Relaxed surfaces of PtCu3 (I4132)

Miller indices refer to the conventional cell with roughly a = 7.4 Å. A slab's termination, or an adsorbate's site, needn't be the most stable one. Unless it was free, the lattice is the bulk crystal's, which may come from another functional.

A (111) slab (48 Cu and 16 Pt atoms), relaxed in r2SCAN:
64
Lattice="10.4547 0 0 5.2273 9.054 0 0 0 20.7103" pbc="T T F"
Pt 0 0 7.143
Pt 9.163 2.297 7.118
Pt 14.339 6.787 7.118
Pt 7.862 9.024 7.118
Cu 6.541 2.242 7.175
Cu 3.899 2.268 7.175
Cu 11.77 2.283 7.191
Cu 5.242 4.543 7.175
Cu 13.009 4.507 7.219
Cu 7.853 4.588 7.219
Cu 6.546 6.774 7.191
Cu 10.502 9.013 7.219
Cu 13.048 9.052 7.191
Cu 10.466 4.544 7.251
Cu 9.157 6.773 7.251
Cu 11.741 6.791 7.251
Pt 3.905 0.739 9.276
Cu 6.566 0.709 9.301
Cu 9.161 0.722 9.322
Cu 1.272 0.76 9.322
Cu 2.558 3.013 9.301
Pt 5.227 3.018 9.296
Pt 7.862 3.013 9.276
Cu 10.509 2.999 9.295
Pt 3.914 5.303 9.276
Cu 6.557 5.332 9.301
Cu 9.15 5.308 9.269
Cu 11.738 5.27 9.269
Cu 7.798 7.507 9.295
Cu 10.477 7.53 9.269
Cu 5.249 7.573 9.322
Cu 13.057 7.602 9.295
Cu 2.57 1.547 11.415
Cu 5.249 1.524 11.441
Cu 7.83 1.452 11.415
Cu 10.477 1.481 11.388
Cu 3.922 3.746 11.441
Cu 11.785 3.722 11.41
Cu 6.51 3.784 11.441
Pt 9.142 3.751 11.434
Cu 7.786 6.041 11.41
Pt 10.455 6.036 11.414
Pt 13.09 6.041 11.434
Cu 5.282 6.055 11.415
Cu 6.499 8.294 11.388
Pt 9.133 8.315 11.434
Cu 11.794 8.345 11.41
Cu 14.388 8.332 11.388
Cu 5.274 0.041 13.492
Cu 7.82 0.002 13.519
Cu 1.319 2.28 13.519
Cu 3.93 2.281 13.459
Cu 6.514 2.263 13.459
Cu 2.625 4.466 13.492
Cu 5.238 4.51 13.459
Cu 7.782 4.547 13.492
Cu 10.47 4.511 13.535
Cu 6.543 6.771 13.519
Cu 9.126 6.786 13.535
Cu 11.768 6.812 13.535
Pt 0 0 13.567
Pt 2.635 0.03 13.593
Pt 9.112 2.267 13.593
Pt 3.935 6.757 13.593

A (111) slab with H2O added as an adsorbate (48 Cu, 2 H, 1 O and 16 Pt atoms), relaxed in r2SCAN with the first 32 atoms held:
67
Lattice="10.4547 0 0 5.2273 9.054 0 0 0 20.7103" pbc="T T F"
Pt 0 0 5.893
Cu 6.541 2.242 5.925
Cu 3.899 2.268 5.925
Pt 9.163 2.297 5.868
Cu 11.77 2.283 5.941
Cu 5.242 4.543 5.925
Cu 6.546 6.774 5.941
Pt 14.339 6.787 5.868
Pt 7.862 9.024 5.868
Cu 13.048 9.052 5.941
Cu 10.466 4.544 6.001
Cu 13.009 4.507 5.969
Cu 7.853 4.588 5.969
Cu 9.157 6.773 6.001
Cu 11.741 6.791 6.001
Cu 10.502 9.013 5.969
Pt 3.905 0.739 8.026
Pt 5.227 3.018 8.046
Pt 7.862 3.013 8.026
Cu 10.509 2.999 8.045
Pt 3.914 5.303 8.026
Cu 9.15 5.308 8.019
Cu 11.738 5.27 8.019
Cu 7.798 7.507 8.045
Cu 10.477 7.53 8.019
Cu 13.057 7.602 8.045
Cu 6.566 0.709 8.051
Cu 9.161 0.722 8.072
Cu 1.272 0.76 8.072
Cu 2.558 3.013 8.051
Cu 6.557 5.332 8.051
Cu 5.249 7.573 8.072
Cu 10.467 1.475 10.134
Cu 6.491 8.292 10.139
Cu 14.382 8.33 10.141
Cu 2.564 1.548 10.158
Cu 5.243 1.522 10.189
Cu 7.818 1.451 10.155
Cu 3.919 3.741 10.179
Pt 9.145 3.749 10.197
Cu 11.773 3.726 10.169
Cu 6.507 3.78 10.186
Cu 7.779 6.038 10.161
Pt 10.447 6.032 10.182
Pt 13.086 6.043 10.18
Cu 5.277 6.051 10.166
Pt 9.125 8.316 10.181
Cu 11.786 8.346 10.153
Cu 5.257 0.042 12.241
Cu 3.917 2.276 12.206
Cu 6.496 2.258 12.209
Cu 11.759 2.266 12.234
Cu 2.644 4.456 12.208
Cu 5.225 4.502 12.208
Cu 7.749 4.535 12.229
Pt 2.62 0.03 12.34
Cu 7.801 -0.001 12.271
Pt 9.083 2.239 12.335
Pt 3.923 6.75 12.349
Cu 6.527 6.763 12.27
Cu 9.09 6.803 12.276
Cu 11.771 6.85 12.262
Pt 15.669 9.043 12.321
Cu 10.423 4.534 12.357
O 10.583 4.574 14.503
H 10.198 3.707 14.7
H 11.51 4.518 14.766

A (111) slab with NH3 added as an adsorbate (48 Cu, 3 H, 1 N and 16 Pt atoms), relaxed in r2SCAN with the first 32 atoms held:
68
Lattice="10.4547 0 0 5.2273 9.054 0 0 0 20.7103" pbc="T T F"
Pt 0 0 5.893
Cu 6.541 2.242 5.925
Cu 3.899 2.268 5.925
Pt 9.163 2.297 5.868
Cu 11.77 2.283 5.941
Cu 5.242 4.543 5.925
Cu 6.546 6.774 5.941
Pt 14.339 6.787 5.868
Pt 7.862 9.024 5.868
Cu 13.048 9.052 5.941
Cu 10.466 4.544 6.001
Cu 13.009 4.507 5.969
Cu 7.853 4.588 5.969
Cu 9.157 6.773 6.001
Cu 11.741 6.791 6.001
Cu 10.502 9.013 5.969
Pt 3.905 0.739 8.026
Pt 5.227 3.018 8.046
Pt 7.862 3.013 8.026
Cu 10.509 2.999 8.045
Pt 3.914 5.303 8.026
Cu 9.15 5.308 8.019
Cu 11.738 5.27 8.019
Cu 7.798 7.507 8.045
Cu 10.477 7.53 8.019
Cu 13.057 7.602 8.045
Cu 6.566 0.709 8.051
Cu 9.161 0.722 8.072
Cu 1.272 0.76 8.072
Cu 2.558 3.013 8.051
Cu 6.557 5.332 8.051
Cu 5.249 7.573 8.072
Cu 10.462 1.479 10.138
Cu 6.5 8.298 10.128
Cu 14.381 8.33 10.128
Cu 2.565 1.544 10.159
Cu 5.242 1.523 10.185
Cu 7.834 1.453 10.176
Cu 3.916 3.75 10.19
Pt 9.142 3.697 10.241
Cu 11.777 3.72 10.156
Cu 6.511 3.793 10.183
Cu 7.783 6.036 10.157
Pt 10.433 6.014 10.152
Pt 13.076 6.043 10.181
Cu 5.275 6.059 10.164
Pt 9.129 8.309 10.185
Cu 11.783 8.345 10.151
Cu 7.807 0.012 12.228
Cu 5.269 0.054 12.238
Cu 3.914 2.295 12.206
Cu 6.476 2.29 12.184
Cu 11.768 2.3 12.244
Cu 2.611 4.481 12.245
Cu 5.219 4.531 12.204
Cu 7.751 4.603 12.24
Pt 2.635 0.047 12.343
Pt 10.453 0.01 12.284
Cu 10.482 4.556 12.294
Pt 3.915 6.772 12.341
Cu 6.528 6.8 12.257
Cu 9.125 6.801 12.29
Cu 11.751 6.826 12.279
Pt 9.067 2.363 12.492
N 9.078 1.983 14.617
H 9.573 1.113 14.787
H 8.138 1.902 14.986
H 9.556 2.735 15.098

A (111) slab with NH3 added as an adsorbate (48 Cu, 3 H, 1 N and 16 Pt atoms), relaxed in r2SCAN with the first 32 atoms held:
68
Lattice="10.4547 0 0 5.2273 9.054 0 0 0 20.7103" pbc="T T F"
Pt 0 0 5.893
Cu 6.541 2.242 5.925
Cu 3.899 2.268 5.925
Pt 9.163 2.297 5.868
Cu 11.77 2.283 5.941
Cu 5.242 4.543 5.925
Cu 6.546 6.774 5.941
Pt 14.339 6.787 5.868
Pt 7.862 9.024 5.868
Cu 13.048 9.052 5.941
Cu 10.466 4.544 6.001
Cu 13.009 4.507 5.969
Cu 7.853 4.588 5.969
Cu 9.157 6.773 6.001
Cu 11.741 6.791 6.001
Cu 10.502 9.013 5.969
Pt 3.905 0.739 8.026
Pt 5.227 3.018 8.046
Pt 7.862 3.013 8.026
Cu 10.509 2.999 8.045
Pt 3.914 5.303 8.026
Cu 9.15 5.308 8.019
Cu 11.738 5.27 8.019
Cu 7.798 7.507 8.045
Cu 10.477 7.53 8.019
Cu 13.057 7.602 8.045
Cu 6.566 0.709 8.051
Cu 9.161 0.722 8.072
Cu 1.272 0.76 8.072
Cu 2.558 3.013 8.051
Cu 6.557 5.332 8.051
Cu 5.249 7.573 8.072
Cu 10.463 1.473 10.133
Cu 6.488 8.29 10.141
Cu 11.783 8.347 10.148
Cu 14.379 8.329 10.141
Cu 2.561 1.547 10.157
Cu 5.24 1.521 10.187
Cu 7.815 1.452 10.154
Cu 3.917 3.738 10.177
Cu 11.769 3.726 10.172
Cu 6.507 3.777 10.185
Pt 9.149 3.751 10.206
Cu 5.274 6.049 10.168
Cu 7.776 6.036 10.157
Pt 10.445 6.03 10.181
Pt 13.083 6.041 10.178
Pt 9.123 8.316 10.178
Cu 5.251 0.038 12.242
Cu 3.911 2.27 12.205
Cu 6.485 2.254 12.21
Cu 11.75 2.26 12.224
Cu 2.647 4.448 12.199
Cu 5.219 4.497 12.209
Cu 7.736 4.533 12.227
Cu 11.765 6.863 12.25
Pt 2.615 0.026 12.341
Pt 9.069 2.227 12.329
Cu 6.521 6.757 12.275
Cu 9.074 6.802 12.263
Cu 13.021 9.048 12.273
Pt 15.664 9.037 12.325
Cu 10.397 4.542 12.406
Pt 3.918 6.745 12.351
N 10.636 4.658 14.44
H 11.574 4.909 14.736
H 10.422 3.735 14.806
H 9.989 5.319 14.857
